Relaxed point defects in Cu2HgSnSe4 (I-42m)

Each is one defect in a periodic cell, named by the atoms that it adds and removes. Nearby atoms may have rearranged, and its site needn't be the most stable one. Unless it was free, the lattice is the bulk crystal's, which may come from another functional.

One Se vacancy (Cu12Hg6Se23Sn6, charge -2), relaxed in r2SCAN+rVV10:
47
Lattice="2.9174 -8.7522 -5.7078 2.9174 8.7522 -5.7078 8.7522 -2.9174 5.7078" pbc="T T T"
Hg 6.658 0.834 -9.693
Cu 5.713 -2.807 -8.784
Cu 8.838 -0.315 -8.387
Cu 5.518 2.993 -8.395
Se 4.491 -4.406 -7.482
Se 7.197 -1.569 -7.272
Se 4.264 1.345 -7.262
Hg 3.017 -3.003 -5.862
Sn 5.55 -6.077 -5.657
Hg 8.8 -3.085 -5.663
Sn 5.817 -0.038 -5.712
Se 13.208 -4.206 -4.393
Se 7.192 -4.497 -4.193
Se 4.361 -1.447 -4.117
Se 10.242 -1.415 -4.128
Se 7.233 1.417 -4.109
Se 4.399 4.471 -4.145
Cu 8.726 -5.874 -2.97
Cu 11.674 -3.035 -3.001
Cu 5.829 -2.965 -2.947
Cu 8.739 -0.006 -2.868
Cu 5.809 2.973 -2.924
Cu 2.88 -0.043 -2.827
Se 7.312 -7.398 -1.706
Se 4.312 -4.413 -1.716
Se 10.161 -4.398 -1.702
Se 7.302 -1.538 -1.668
Se 10.181 1.527 -1.685
Se 4.309 1.554 -1.715
Se 7.387 4.341 -1.711
Se 10.332 -10.282 -1.489
Se 1.387 -1.341 -1.483
Sn 8.789 -8.85 -0.104
Hg 5.842 -5.884 -0.058
Sn 2.857 -2.896 -0.143
Sn 8.765 -2.95 -0.078
Hg 5.778 0.095 -0.119
Hg 11.558 0.039 0.045
Sn 8.797 2.965 -0.007
Se 10.143 -7.31 1.52
Se 4.349 -1.534 1.518
Se 7.325 -4.34 1.56
Se 10.119 -1.541 1.609
Se 7.342 1.459 1.555
Cu 8.841 -5.744 2.87
Cu 5.927 -2.823 2.861
Cu 8.712 -0.023 2.895

One Se vacancy (Cu12Hg6Se23Sn6, charge -1, atomic moments summing to 0.8 μB), relaxed in r2SCAN+rVV10:
47
Lattice="2.9174 -8.7522 -5.7078 2.9174 8.7522 -5.7078 8.7522 -2.9174 5.7078" pbc="T T T"
Cu 5.74 -2.848 -8.744
Cu 8.853 -0.295 -8.394
Cu 5.533 2.996 -8.387
Se 4.453 -4.428 -7.471
Se 7.182 -1.515 -7.302
Se 4.283 1.336 -7.295
Sn 5.587 -6.045 -5.698
Hg 8.774 -3.049 -5.699
Sn 5.805 -0.022 -5.695
Se 13.211 -4.243 -4.315
Se 7.17 -4.506 -4.199
Se 4.356 -1.453 -4.114
Se 10.236 -1.416 -4.142
Se 7.236 1.414 -4.097
Se 4.408 4.436 -4.133
Hg 3.826 -7.832 -4.022
Cu 8.721 -5.872 -2.992
Cu 5.822 -2.979 -2.95
Cu 11.65 -3.022 -2.997
Cu 8.747 -0.013 -2.873
Cu 5.824 2.948 -2.888
Cu 2.861 -0.067 -2.831
Se 7.311 -7.382 -1.699
Se 4.3 -4.4 -1.692
Se 10.146 -4.393 -1.703
Se 7.302 -1.544 -1.676
Se 4.291 1.521 -1.71
Se 10.183 1.522 -1.685
Se 7.383 4.352 -1.7
Se 10.325 -10.299 -1.492
Se 1.371 -1.357 -1.474
Sn 8.793 -8.848 -0.111
Hg 5.84 -5.875 -0.052
Hg 11.733 -5.903 -0.14
Sn 8.751 -2.954 -0.071
Sn 2.849 -2.885 -0.118
Hg 5.815 0.083 -0.12
Hg 11.559 0.028 0.032
Sn 8.818 2.982 -0.025
Se 10.143 -7.323 1.528
Se 4.355 -1.522 1.517
Se 7.366 1.487 1.542
Se 7.324 -4.351 1.57
Se 10.126 -1.546 1.604
Cu 5.922 -2.829 2.842
Cu 8.838 -5.758 2.865
Cu 8.692 -0.04 2.875

One Hg vacancy (Cu12Hg5Se24Sn6, charge -2), relaxed in r2SCAN+rVV10:
47
Lattice="2.9174 -8.7522 -5.7078 2.9174 8.7522 -5.7078 8.7522 -2.9174 5.7078" pbc="T T T"
Cu 5.76 -2.851 -8.636
Se 4.444 -4.414 -7.336
Se 7.251 -1.425 -7.342
Se 4.418 1.413 -7.344
Sn 5.758 -5.905 -5.658
Hg 8.763 -2.928 -5.707
Sn 5.83 -0.013 -5.72
Hg 2.922 2.918 -5.7
Se 4.263 -7.395 -4.276
Se 13.228 -4.275 -4.264
Se 7.245 -4.437 -4.094
Se 4.39 -1.401 -4.071
Se 10.273 -1.4 -4.113
Se 7.244 1.425 -4.094
Se 4.419 4.455 -4.1
Cu 2.97 -5.891 -2.952
Cu 5.761 -8.694 -2.938
Cu 8.768 -5.856 -2.854
Cu 11.737 -2.97 -2.944
Cu 5.825 -2.92 -2.855
Cu 8.764 0.007 -2.874
Cu 5.831 2.947 -2.855
Cu 2.859 -0.051 -2.763
Se 7.322 -7.37 -1.639
Se 4.309 -4.36 -1.64
Se 10.198 -4.327 -1.64
Se 7.343 -1.503 -1.614
Se 4.331 1.514 -1.611
Se 10.171 1.515 -1.62
Se 7.367 4.328 -1.619
Se 10.31 -10.316 -1.438
Se 1.376 -1.371 -1.445
Sn 8.83 -8.804 -0.074
Sn 2.871 -2.853 -0.073
Hg 11.663 -5.881 0.01
Hg 5.864 -5.826 -0.019
Sn 8.769 -2.932 0.007
Hg 5.818 0.007 0.034
Sn 8.822 2.974 0.058
Se 10.139 -7.332 1.637
Se 7.327 -4.318 1.636
Se 4.32 -1.515 1.633
Se 10.17 -1.498 1.642
Se 7.372 1.481 1.634
Cu 8.814 -5.763 2.926
Cu 5.884 -2.833 2.925
Cu 8.704 -0.06 2.963

One Sn vacancy (Cu12Hg6Se24Sn5, charge -4), loosely relaxed in r2SCAN+rVV10:
47
Lattice="2.9174 -8.7522 -5.7078 2.9174 8.7522 -5.7078 8.7522 -2.9174 5.7078" pbc="T T T"
Hg 5.85 -0.032 -11.351
Cu 5.91 -2.845 -8.502
Cu 8.688 -0.06 -8.487
Cu 5.715 2.881 -8.477
Se 4.412 -4.381 -7.324
Se 7.054 -1.217 -7.247
Se 4.619 1.21 -7.228
Hg 8.568 -2.684 -5.884
Hg 3.164 2.741 -5.887
Sn 5.835 -5.816 -5.713
Sn 11.632 0.018 -5.697
Sn 5.846 5.786 -5.708
Hg 3.109 -2.729 -5.513
Hg 8.496 2.722 -5.537
Se 4.624 -1.213 -4.192
Se 7.038 1.168 -4.204
Se 4.413 -7.21 -4.054
Se 7.255 -4.376 -4.106
Se 10.227 -1.427 -4.095
Se 4.398 4.409 -4.081
Se 13.049 -4.418 -4.045
Cu 5.936 2.842 -2.969
Cu 8.744 -5.795 -2.857
Cu 5.749 -2.843 -2.92
Cu 3 -0.077 -2.927
Cu 8.677 0.064 -2.921
Cu 11.719 -2.813 -2.775
Cu 11.659 2.895 -2.841
Cu 8.755 5.805 -2.849
Se 4.333 1.524 -1.651
Se 10.174 -10.17 -1.602
Se 7.319 -7.313 -1.627
Se 4.358 -4.353 -1.629
Se 10.2 -4.331 -1.605
Se 1.509 -1.497 -1.609
Se 7.358 -1.535 -1.636
Se 10.178 1.437 -1.591
Se 7.286 4.332 -1.602
Sn 8.777 -2.927 0.015
Hg 5.831 -0.021 -0.05
Sn 8.78 2.938 -0.044
Se 10.184 -7.314 1.575
Se 7.315 -4.376 1.58
Se 4.335 -1.492 1.618
Se 10.204 -1.491 1.616
Se 7.331 1.52 1.59
Cu 8.773 0.011 2.839

One Sn vacancy (Cu12Hg6Se24Sn5, charge -3, atomic moments summing to 0.8 μB), loosely relaxed in r2SCAN+rVV10:
47
Lattice="2.9174 -8.7522 -5.7078 2.9174 8.7522 -5.7078 8.7522 -2.9174 5.7078" pbc="T T T"
Hg 5.848 -0.023 -11.354
Cu 5.911 -2.88 -8.519
Cu 8.696 -0.047 -8.502
Cu 5.731 2.897 -8.494
Se 4.403 -4.383 -7.318
Se 7.059 -1.234 -7.297
Se 4.603 1.229 -7.281
Hg 8.559 -2.682 -5.864
Hg 3.145 2.719 -5.85
Sn 5.85 -5.806 -5.727
Sn 11.639 0.016 -5.699
Sn 5.841 5.798 -5.706
Hg 3.11 -2.733 -5.503
Hg 8.506 2.732 -5.546
Se 4.63 -1.194 -4.223
Se 7.052 1.184 -4.208
Se 4.425 -7.198 -4.076
Se 7.246 -4.364 -4.102
Se 13.049 -4.437 -4.066
Se 10.219 -1.417 -4.082
Se 4.42 4.389 -4.077
Cu 8.738 -5.792 -2.864
Cu 5.729 -2.829 -2.928
Cu 3.011 -0.097 -2.917
Cu 8.675 0.077 -2.911
Cu 5.966 2.847 -2.945
Cu 8.76 5.801 -2.853
Cu 11.701 -2.832 -2.783
Cu 11.652 2.888 -2.834
Se 4.339 1.521 -1.652
Se 10.172 -10.172 -1.601
Se 7.321 -7.306 -1.616
Se 4.357 -4.341 -1.625
Se 10.196 -4.343 -1.594
Se 1.505 -1.498 -1.607
Se 7.35 -1.53 -1.633
Se 10.183 1.433 -1.581
Se 7.291 4.349 -1.586
Sn 8.772 -2.923 0.018
Hg 5.823 -0.02 -0.043
Sn 8.759 2.92 -0.034
Se 10.182 -7.31 1.587
Se 7.319 -4.379 1.588
Se 4.335 -1.494 1.628
Se 10.21 -1.503 1.629
Se 7.322 1.51 1.602
Cu 8.775 0.004 2.845

One interstitial Se atom (Cu12Hg6Se25Sn6, charge -2), loosely relaxed in r2SCAN+rVV10:
49
Lattice="2.9174 -8.7522 -5.7078 2.9174 8.7522 -5.7078 8.7522 -2.9174 5.7078" pbc="T T T"
Cu 5.839 -2.93 -8.554
Cu 5.783 2.781 -8.636
Cu 8.683 -0.049 -8.503
Se 4.534 -4.539 -7.33
Se 4.417 1.334 -7.308
Se 7.271 -1.52 -7.236
Sn 5.897 -6.008 -5.722
Sn 5.895 -0.012 -5.668
Sn 5.795 5.824 -5.7
Hg 8.778 -3.092 -5.593
Se 4.275 -1.353 -4.172
Se 4.373 -7.39 -4.131
Se 12.987 -4.564 -4.068
Se 10.291 -1.393 -4.071
Se 7.292 1.473 -4.074
Se 7.054 -4.446 -4.03
Se 4.444 4.394 -4.04
Se 10.135 -6.994 -3.562
Cu 9.222 0.48 -2.999
Cu 5.358 -3.006 -2.926
Cu 2.949 0.157 -2.871
Cu 11.644 -2.976 -2.838
Cu 8.798 5.764 -2.766
Cu 5.865 2.919 -2.738
Cu 8.509 -5.618 -2.557
Se 7.44 -2.162 -2.359
Se 10.702 1.876 -1.755
Se 10.217 -10.197 -1.602
Se 4.188 -4.479 -1.573
Se 1.619 -1.355 -1.604
Se 7.223 -7.376 -1.521
Se 10.148 -4.266 -1.473
Se 4.489 1.372 -1.548
Se 7.416 4.261 -1.506
Se 8.025 0.133 -0.862
Hg 11.776 -5.862 -0.235
Sn 8.697 -2.565 -0.139
Hg 11.653 0.067 -0.085
Sn 8.787 -8.77 -0.005
Sn 8.705 2.526 0.035
Hg 5.903 -5.714 0.098
Hg 11.507 5.64 0.057
Hg 5.808 0.086 0.543
Se 10.327 -7.342 1.484
Se 7.446 -4.158 1.55
Se 4.291 -1.611 1.75
Se 10.228 -1.379 1.664
Cu 9.127 -5.559 2.521
Cu 8.736 0.038 2.85

One interstitial Se atom (Cu12Hg6Se25Sn6, charge -1, atomic moments summing to 0.8 μB), loosely relaxed in r2SCAN+rVV10:
49
Lattice="2.9174 -8.7522 -5.7078 2.9174 8.7522 -5.7078 8.7522 -2.9174 5.7078" pbc="T T T"
Cu 5.868 -2.921 -8.582
Cu 5.843 2.815 -8.577
Cu 8.719 -0.023 -8.504
Se 4.481 -4.431 -7.333
Se 7.268 -1.486 -7.261
Se 4.43 1.341 -7.335
Sn 5.799 -5.895 -5.712
Hg 8.837 -3.01 -5.67
Sn 5.87 -0.01 -5.684
Sn 5.819 5.819 -5.702
Hg 8.785 2.992 -5.562
Se 4.395 -7.359 -4.113
Se 13.04 -4.575 -4.14
Se 7.149 -4.424 -4.097
Se 10.387 -1.412 -4.147
Se 4.316 -1.339 -4.126
Se 7.279 1.413 -4.054
Se 4.433 4.376 -4.083
Se 10.142 -6.984 -3.6
Cu 5.505 -3.011 -2.983
Cu 11.718 -3.006 -2.904
Cu 2.958 0.119 -2.808
Cu 8.948 0.062 -2.822
Cu 5.87 2.917 -2.793
Cu 8.835 5.734 -2.784
Cu 8.536 -5.6 -2.547
Se 7.563 -2.034 -2.382
Se 10.513 1.693 -1.836
Se 10.242 -10.184 -1.664
Se 4.283 -4.426 -1.577
Se 1.595 -1.413 -1.603
Se 7.417 4.245 -1.55
Se 7.25 -7.342 -1.521
Se 10.194 -4.237 -1.518
Se 4.412 1.489 -1.53
Se 7.853 0.065 -0.638
Sn 8.854 -8.741 -0.053
Hg 11.722 -5.804 -0.137
Sn 8.75 -2.606 -0.094
Hg 11.652 0.04 -0.104
Sn 8.695 2.561 0.001
Hg 11.538 5.709 0.023
Hg 5.515 0.272 0.594
Se 10.337 -7.355 1.532
Se 7.468 -4.201 1.549
Se 10.271 -1.395 1.684
Se 4.287 -1.645 1.779
Cu 9.042 -5.674 2.628
Cu 8.778 0.072 2.824

One interstitial Hg atom (Cu12Hg7Se24Sn6, charge +2), relaxed in r2SCAN+rVV10:
49
Lattice="2.9174 -8.7522 -5.7078 2.9174 8.7522 -5.7078 8.7522 -2.9174 5.7078" pbc="T T T"
Cu 5.815 -2.879 -8.523
Cu 5.846 2.87 -8.538
Se 4.411 -4.452 -7.403
Se 7.252 -1.399 -7.332
Se 4.425 1.376 -7.338
Sn 5.804 -5.841 -5.739
Hg 2.942 -3.024 -5.733
Hg 8.745 -2.823 -5.672
Sn 5.851 -0.013 -5.688
Hg 8.736 2.83 -5.675
Hg 3.153 2.923 -5.695
Se 7.256 -4.427 -4.155
Se 4.437 -7.253 -4.083
Se 10.163 -7.066 -4.079
Se 13.144 -4.336 -4.056
Se 4.381 -1.438 -4.128
Se 4.414 4.498 -4.053
Se 10.245 -1.376 -4.045
Se 7.251 1.381 -4.026
Cu 5.698 -3.052 -3.018
Cu 5.833 -8.778 -2.89
Cu 11.657 -2.9 -2.881
Cu 5.876 2.978 -2.935
Cu 8.585 -5.758 -2.703
Cu 3.046 -0.082 -2.709
Cu 8.742 -0.01 -2.711
Se 10.184 -10.131 -1.663
Se 10.238 -4.409 -1.664
Se 7.243 -1.712 -1.663
Se 4.363 1.583 -1.688
Se 7.275 4.431 -1.65
Se 7.296 -7.389 -1.611
Se 4.339 -4.401 -1.595
Se 1.503 -1.474 -1.576
Se 10.251 1.678 -1.642
Hg 11.659 -11.58 -0.015
Sn 8.764 -8.758 0.004
Sn 8.754 -3.151 -0.016
Sn 2.944 -2.924 -0.022
Hg 5.595 0.014 -0.013
Hg 8.729 0 -0.024
Sn 8.754 3.16 -0.013
Se 10.213 -7.379 1.634
Se 10.238 -1.672 1.636
Se 4.345 -1.529 1.643
Se 7.284 -4.394 1.657
Cu 8.918 -5.748 2.717
Cu 8.747 0.004 2.691
Cu 5.863 -2.906 2.875

One interstitial Hg atom (Cu12Hg7Se24Sn6, charge +1, atomic moments summing to 0.8 μB), loosely relaxed in r2SCAN+rVV10:
49
Lattice="2.9174 -8.7522 -5.7078 2.9174 8.7522 -5.7078 8.7522 -2.9174 5.7078" pbc="T T T"
Cu 5.831 2.826 -8.552
Cu 5.814 -2.877 -8.536
Se 4.419 -4.447 -7.385
Se 7.252 -1.406 -7.325
Se 4.389 1.376 -7.332
Sn 5.808 -5.853 -5.734
Hg 8.74 -2.861 -5.666
Sn 5.839 -0.005 -5.695
Sn 11.675 -0.015 -5.711
Hg 3.037 2.895 -5.667
Hg 8.742 2.883 -5.654
Se 4.33 -1.421 -4.165
Se 4.436 -7.286 -4.097
Se 7.213 -4.422 -4.136
Se 13.117 -4.362 -4.074
Se 10.238 -1.38 -4.053
Se 4.397 4.473 -4.063
Se 10.133 -7.052 -3.984
Se 7.238 1.4 -4.038
Cu 5.624 -3.042 -3.033
Cu 5.849 -8.791 -2.89
Cu 11.638 -2.921 -2.883
Cu 5.883 3.004 -2.918
Cu 8.566 -5.752 -2.703
Cu 8.753 0.02 -2.726
Cu 3.122 -0.06 -2.637
Se 7.174 -1.688 -1.801
Se 10.187 -10.137 -1.66
Se 10.159 -4.354 -1.656
Se 10.298 1.726 -1.746
Se 7.278 -7.38 -1.593
Se 4.306 -4.427 -1.609
Se 1.547 -1.477 -1.579
Se 4.44 1.586 -1.607
Se 7.305 4.42 -1.621
Hg 11.64 -5.892 -0.088
Hg 11.645 -11.627 -0.028
Sn 8.746 -2.976 -0.017
Sn 2.944 -2.947 -0.006
Hg 5.736 -0.048 -0.006
Hg 8.773 -0.002 -0.019
Sn 8.75 3.052 -0.01
Se 10.242 -7.392 1.596
Se 7.341 -4.36 1.628
Se 4.359 -1.545 1.639
Se 10.314 -1.692 1.785
Cu 8.964 -5.735 2.68
Cu 8.758 0.001 2.701
Cu 5.884 -2.928 2.866

One interstitial Sn atom (Cu12Hg6Se24Sn7, charge +2), loosely relaxed in r2SCAN+rVV10:
49
Lattice="2.9174 -8.7522 -5.7078 2.9174 8.7522 -5.7078 8.7522 -2.9174 5.7078" pbc="T T T"
Cu 5.823 -2.9 -8.574
Cu 5.777 2.958 -8.497
Cu 8.669 0.103 -8.441
Se 4.41 -4.371 -7.324
Se 7.226 -1.424 -7.325
Se 4.393 1.416 -7.321
Sn 5.788 -5.788 -5.69
Hg 8.732 -2.864 -5.69
Sn 5.808 -0.011 -5.719
Hg 8.691 2.893 -5.701
Hg 2.912 -2.948 -5.641
Sn 11.612 0.063 -5.62
Hg 3.191 8.607 -5.528
Se 7.255 -4.412 -4.106
Se 13.107 -4.394 -4.081
Se 4.437 -1.45 -4.085
Se 10.221 -1.414 -4.055
Se 7.233 1.395 -4.09
Se 4.377 4.456 -4.122
Se 4.396 -7.159 -4.008
Cu 5.811 2.936 -2.992
Cu 8.704 -5.824 -2.868
Cu 5.866 -2.932 -2.853
Cu 11.698 -2.888 -2.896
Cu 2.916 -0.086 -2.903
Cu 8.699 -0.023 -2.869
Cu 11.635 2.907 -2.773
Cu 8.642 5.764 -2.663
Se 4.166 1.624 -1.809
Se 10.285 -4.44 -1.741
Se 7.362 -1.549 -1.662
Se 7.345 -7.309 -1.599
Se 4.358 -4.336 -1.629
Se 1.519 -1.533 -1.631
Se 10.129 1.466 -1.643
Se 7.216 4.267 -1.594
Se 10.193 -10.243 -1.337
Hg 5.7 0.374 -0.282
Sn 8.897 -3.075 -0.144
Sn 2.945 -2.946 -0.011
Hg 11.67 0.024 -0.027
Sn 8.821 2.976 -0.048
Sn 7.045 -1.358 1.539
Se 7.358 -4.391 1.614
Se 10.22 -1.572 1.578
Se 7.346 1.601 1.599
Se 10.151 -7.296 1.679
Se 4.177 -1.398 1.657
Cu 8.792 -0.001 2.952

One interstitial Sn atom (Cu12Hg6Se24Sn7, charge +1, atomic moments summing to 0.7 μB), relaxed in r2SCAN+rVV10:
49
Lattice="2.9174 -8.7522 -5.7078 2.9174 8.7522 -5.7078 8.7522 -2.9174 5.7078" pbc="T T T"
Cu 5.819 -2.954 -8.531
Cu 5.732 3.055 -8.517
Cu 8.609 0.192 -8.403
Se 4.434 -4.569 -7.398
Se 7.201 -1.404 -7.304
Se 4.4 1.505 -7.286
Hg 3.027 -3.052 -5.769
Sn 5.879 -5.861 -5.696
Sn 5.762 -0.001 -5.716
Hg 8.703 -2.763 -5.597
Sn 11.609 0.11 -5.611
Sn 5.808 5.822 -5.639
Se 7.262 -4.425 -4.082
Se 13.246 -4.302 -4.062
Se 4.43 -1.494 -4.104
Se 7.222 1.42 -4.139
Se 4.382 4.384 -4.058
Se 4.36 -7.093 -4.011
Se 10.197 -1.297 -3.979
Cu 11.769 -2.774 -2.953
Cu 2.858 -0.16 -2.965
Cu 8.79 -5.851 -2.912
Cu 5.819 -2.976 -2.834
Cu 5.755 2.826 -2.833
Cu 11.588 2.961 -2.773
Cu 8.592 0.065 -2.684
Cu 8.385 5.917 -2.544
Se 10.531 -4.541 -1.94
Se 4.166 1.376 -1.689
Se 7.338 -7.241 -1.587
Se 4.313 -4.313 -1.564
Se 7.519 -1.827 -1.642
Se 1.489 -1.537 -1.593
Se 10.151 1.511 -1.546
Se 7.133 4.267 -1.46
Se 10.076 -10.187 -1.424
Hg 6.562 0.729 -0.969
Sn 9 -3.527 -0.072
Hg 0.222 0.042 0.046
Sn 8.888 3.101 0.042
Hg 5.857 -5.745 0.057
Hg 11.577 -0.047 0.105
Sn 6.824 -1.451 1.236
Se 10.116 -1.677 1.547
Se 7.396 1.541 1.504
Se 10.13 -7.192 1.647
Se 4.096 -1.381 1.722
Se 7.097 -4.304 1.901
Cu 8.688 -0.137 2.813

Se in place of one Cu atom (Cu11Hg6Se25Sn6, charge +1), loosely relaxed in r2SCAN+rVV10:
48
Lattice="2.9174 -8.7522 -5.7078 2.9174 8.7522 -5.7078 8.7522 -2.9174 5.7078" pbc="T T T"
Cu 5.849 -2.935 -8.578
Se 5.322 3.391 -7.984
Se 4.491 -4.506 -7.374
Se 7.249 -1.405 -7.387
Se 4.047 1.169 -7.146
Sn 5.939 -5.928 -5.762
Hg 3.15 -2.938 -5.792
Hg 8.75 -2.895 -5.775
Sn 11.704 -0.079 -5.717
Sn 5.855 -0.02 -5.74
Hg 8.865 2.779 -5.7
Hg 3.03 -8.74 -5.618
Se 4.512 -7.213 -4.107
Se 7.34 -4.466 -4.148
Se 13.108 -4.452 -4.122
Se 4.456 -1.419 -4.08
Se 10.232 -1.425 -4.091
Se 7.252 1.43 -4.125
Se 4.438 4.411 -4.094
Cu 11.535 -3.096 -2.965
Cu 6.018 -2.861 -3.006
Cu 5.849 -8.753 -2.923
Cu 8.752 -5.911 -2.875
Cu 2.932 -0.031 -2.853
Cu 8.761 0.036 -2.887
Cu 5.855 2.921 -2.884
Cu 11.51 3.099 -2.819
Cu 8.735 5.878 -2.816
Se 4.423 1.434 -1.687
Se 10.22 -10.227 -1.585
Se 7.371 -7.415 -1.641
Se 10.158 -4.477 -1.586
Se 4.566 -4.167 -1.59
Se 1.502 -1.5 -1.634
Se 7.409 -1.497 -1.634
Se 10.15 1.529 -1.633
Se 7.332 4.334 -1.649
Sn 2.914 -2.897 -0.007
Sn 8.799 -2.944 -0.023
Hg 5.85 -0.064 0.001
Sn 8.715 2.92 -0.009
Hg 11.49 0.1 0.145
Se 9.994 -7.057 1.544
Se 7.237 -4.255 1.561
Se 4.345 -1.506 1.625
Se 7.351 1.45 1.612
Se 10.138 -1.559 1.685
Cu 8.733 -0.031 2.876

Se in place of one Hg atom (Cu12Hg5Se25Sn6, charge +2), loosely relaxed in r2SCAN+rVV10:
48
Lattice="2.9174 -8.7522 -5.7078 2.9174 8.7522 -5.7078 8.7522 -2.9174 5.7078" pbc="T T T"
Cu 5.849 -2.914 -8.539
Cu 8.723 0.047 -8.537
Cu 5.804 2.922 -8.528
Se 4.386 -4.401 -7.345
Se 7.244 -1.414 -7.293
Se 4.401 1.403 -7.305
Sn 5.812 -5.846 -5.759
Hg 8.759 -2.951 -5.704
Hg 2.923 -2.871 -5.707
Sn 5.827 0.005 -5.679
Sn 11.656 -0.012 -5.719
Hg 8.739 2.893 -5.671
Sn 5.865 5.79 -5.669
Se 2.965 8.624 -5.654
Se 4.326 -7.284 -4.054
Se 7.2 -4.443 -4.1
Se 4.419 -1.436 -4.061
Se 10.239 -1.425 -4.091
Se 7.243 1.419 -4.063
Se 4.398 4.41 -4.072
Se 13.103 -4.408 -4.021
Cu 8.717 -5.822 -2.893
Cu 2.917 -0.022 -2.854
Cu 8.767 0.007 -2.865
Cu 5.82 2.913 -2.855
Cu 5.869 -2.926 -2.837
Cu 11.659 -2.914 -2.85
Se 10.179 -10.142 -1.681
Se 10.162 -4.354 -1.651
Se 1.526 -1.535 -1.655
Se 7.336 4.342 -1.65
Se 7.339 -7.321 -1.636
Se 4.345 -4.34 -1.64
Se 7.345 -1.487 -1.629
Se 4.336 1.476 -1.616
Se 10.2 1.494 -1.641
Sn 8.768 2.916 -0.06
Sn 8.764 -2.91 -0.028
Hg 5.865 -0.003 0.003
Hg 11.658 -0.01 0.006
Se 10.175 -7.337 1.6
Se 7.337 -4.312 1.601
Se 4.312 -1.456 1.637
Se 10.174 -1.509 1.618
Se 7.352 1.545 1.618
Cu 8.774 -5.821 2.815
Cu 5.83 -2.862 2.847
Cu 8.749 0.008 2.815

Cu in place of one Se atom (Cu13Hg6Se23Sn6, charge +1), relaxed in r2SCAN+rVV10:
48
Lattice="2.9174 -8.7522 -5.7078 2.9174 8.7522 -5.7078 8.7522 -2.9174 5.7078" pbc="T T T"
Cu 5.776 -2.923 -8.645
Cu 6.554 0.755 -8.492
Cu 8.903 -0.189 -8.359
Cu 5.595 3.076 -8.348
Se 4.458 -4.483 -7.388
Se 4.392 1.328 -7.352
Se 7.163 -1.39 -7.35
Hg 8.752 -3.101 -5.657
Hg 8.743 2.878 -5.695
Sn 5.517 -6.141 -5.628
Sn 5.778 -0.029 -5.585
Hg 3.394 -8.235 -5.353
Se 7.083 -4.537 -4.196
Se 13.206 -4.321 -4.217
Se 4.328 -1.481 -4.072
Se 10.221 -1.44 -4.137
Se 4.432 4.409 -4.076
Se 7.239 1.417 -4.036
Cu 8.728 -5.801 -3.028
Cu 11.64 -2.997 -2.974
Cu 5.828 -2.968 -2.929
Cu 8.761 -0.03 -2.866
Cu 2.868 -0.05 -2.832
Cu 5.809 2.903 -2.798
Se 7.355 -7.291 -1.67
Se 10.162 -4.383 -1.695
Se 7.311 -1.544 -1.677
Se 10.185 1.507 -1.693
Se 7.355 4.346 -1.676
Se 10.277 -10.208 -1.563
Se 4.333 -4.349 -1.627
Se 4.251 1.502 -1.635
Se 1.419 -1.423 -1.508
Hg 11.725 -5.898 -0.137
Sn 8.764 -2.94 -0.075
Hg 5.863 0.074 -0.123
Sn 8.808 2.957 -0.052
Sn 8.763 -8.785 -0.05
Sn 2.902 -2.886 -0.004
Hg 11.567 0.104 0.052
Se 7.37 1.515 1.546
Se 10.159 -7.296 1.567
Se 7.332 -4.317 1.581
Se 4.391 -1.472 1.582
Se 10.178 -1.539 1.579
Cu 8.78 -5.762 2.846
Cu 8.749 -0.019 2.803
Cu 5.894 -2.879 2.878

Cu in place of one Se atom (Cu13Hg6Se23Sn6, charge -1), loosely relaxed in r2SCAN+rVV10:
48
Lattice="2.9174 -8.7522 -5.7078 2.9174 8.7522 -5.7078 8.7522 -2.9174 5.7078" pbc="T T T"
Cu 5.711 -2.942 -8.686
Cu 8.78 -0.251 -8.56
Cu 5.459 2.928 -8.532
Se 7.15 -1.457 -7.383
Se 4.484 -4.498 -7.329
Se 4.254 1.341 -7.311
Hg 8.927 -2.836 -5.886
Hg 2.987 -2.964 -5.804
Sn 5.784 -0.015 -5.719
Hg 8.708 2.918 -5.689
Sn 5.796 -5.887 -5.492
Hg 3.414 -8.191 -4.765
Se 7.464 -4.261 -4.288
Se 13.088 -4.399 -4.237
Se 10.274 -1.347 -4.165
Se 4.37 -1.434 -4.076
Se 7.212 1.398 -4.087
Se 4.385 4.408 -4.091
Cu 4.854 -6.727 -3.248
Cu 8.743 -5.831 -3.016
Cu 5.916 -2.954 -3.022
Cu 11.611 -3 -3.009
Cu 8.743 -0.022 -2.868
Cu 5.766 2.896 -2.857
Cu 2.855 -0.089 -2.759
Se 4.454 -4.62 -2.001
Se 7.179 -7.281 -1.857
Se 10.159 -4.39 -1.68
Se 7.309 -1.531 -1.65
Se 10.174 1.489 -1.651
Se 7.398 4.289 -1.734
Se 4.255 1.519 -1.592
Se 10.303 -10.303 -1.437
Se 1.357 -1.369 -1.408
Sn 8.731 -8.727 -0.182
Sn 2.883 -3.054 -0.205
Sn 8.762 -2.948 -0.058
Hg 5.769 0.002 -0.055
Sn 8.73 2.882 -0.014
Hg 11.571 0.011 0.083
Se 10.083 -7.244 1.526
Se 4.329 -1.615 1.521
Se 7.322 -4.336 1.577
Se 10.136 -1.565 1.641
Se 7.334 1.407 1.603
Cu 8.793 -5.734 2.94
Cu 5.921 -2.826 2.872
Cu 8.714 -0.068 2.946
